Relaxed structures from a DFT study of rutile TiO2 with 2 Al for Ti and 1 O vacancy in 8 formula units; lowest arrangement found, (100) film clamped to the lattice of RuO2

They can include metastable forms, forms that only their symmetry keeps from distorting, and reference structures, such as a clean host or a free molecule. Many lattices were held, and may come from another functional. Learned potentials proposed many of the starting structures, and made any amorphous part.

A crystal, started in the rutile structure (2 Al, 15 O and 6 Ti atoms), relaxed in PBEsol while clamped as a (100) film:
23
Lattice="4.5553 4.5295 0.0336 4.4064 -4.403 0.0023 -4.5024 -0.0848 -6.2064" pbc="T T T"
O -1.397 -1.455 -6.195
O -1.334 3.002 -6.112
O 1.312 -3.157 -6.037
Ti -0.11 -0.178 -6.034
Ti 4.436 -0.049 -6.046
Al 2.17 2.089 -4.908
O 3.598 0.907 -4.674
O 0.982 3.513 -4.678
O 0.869 -0.918 -4.561
O -0.848 0.802 -4.562
Al 2.212 -2.262 -4.541
O 1.616 1.538 -3.162
O 1.315 -3.157 -3.131
O 3.113 -1.362 -3.135
Ti 0.34 0.269 -3.074
Ti 4.412 -0.07 -3.016
O 3.622 -3.566 -1.621
Ti 2.072 -2.401 -1.641
O 0.907 -0.851 -1.621
O 5.382 -0.882 -1.563
O 3.606 0.903 -1.565
Ti 2.209 2.13 -1.199
O 5.841 1.345 -0.08

A crystal, started in the rutile structure (2 Al, 15 O and 6 Ti atoms), relaxed in r2SCAN+rVV10 while clamped as a (100) film:
23
Lattice="4.5228 4.5307 0.0356 4.3893 -4.4016 0.002 -4.4791 -0.0875 -6.2316" pbc="T T T"
O -1.389 -1.461 -6.223
O 1.31 -3.153 -6.065
Ti -0.108 -0.176 -6.063
Ti 4.412 -0.048 -6.072
O -1.33 2.996 -6.118
Al 2.156 2.092 -4.925
O 3.573 0.91 -4.689
O 0.98 3.514 -4.688
Al 2.198 -2.264 -4.558
O 0.862 -0.926 -4.578
O -0.857 0.796 -4.579
O 3.097 -1.367 -3.15
O 1.597 1.533 -3.182
O 1.309 -3.152 -3.146
Ti 0.329 0.262 -3.095
Ti 4.395 -0.068 -3.043
O 3.602 -3.572 -1.622
Ti 2.064 -2.398 -1.646
O 0.894 -0.857 -1.624
O 5.366 -0.874 -1.57
O 3.586 0.904 -1.569
Ti 2.201 2.136 -1.204
O 5.806 1.352 -0.065

A crystal, started in the rutile structure (2 Al, 15 O and 6 Ti atoms), relaxed in LDA while clamped as a (100) film:
23
Lattice="4.4944 4.4962 0.0288 4.3636 -4.3646 0.0007 -4.4484 -0.0852 -6.1701" pbc="T T T"
O -1.322 2.975 -6.074
O 1.3 -3.132 -5.997
Ti -0.1 -0.167 -6.024
Ti 4.386 -0.045 -6.034
Al 2.146 2.079 -4.879
O 3.555 0.902 -4.645
O 0.969 3.489 -4.645
Al 2.189 -2.242 -4.516
O 0.863 -0.908 -4.537
O -0.841 0.796 -4.537
O 1.302 -3.13 -3.112
O 3.079 -1.352 -3.112
Ti 0.332 0.264 -3.07
O 1.597 1.53 -3.141
Ti 4.373 -0.058 -3.024
O 3.589 -3.537 -1.605
Ti 2.062 -2.369 -1.628
O 5.325 -0.867 -1.553
O 0.895 -0.842 -1.605
O 3.564 0.893 -1.552
Ti 2.174 2.107 -1.197
O 5.767 1.338 -0.079
O 3.068 -1.363 -0.006
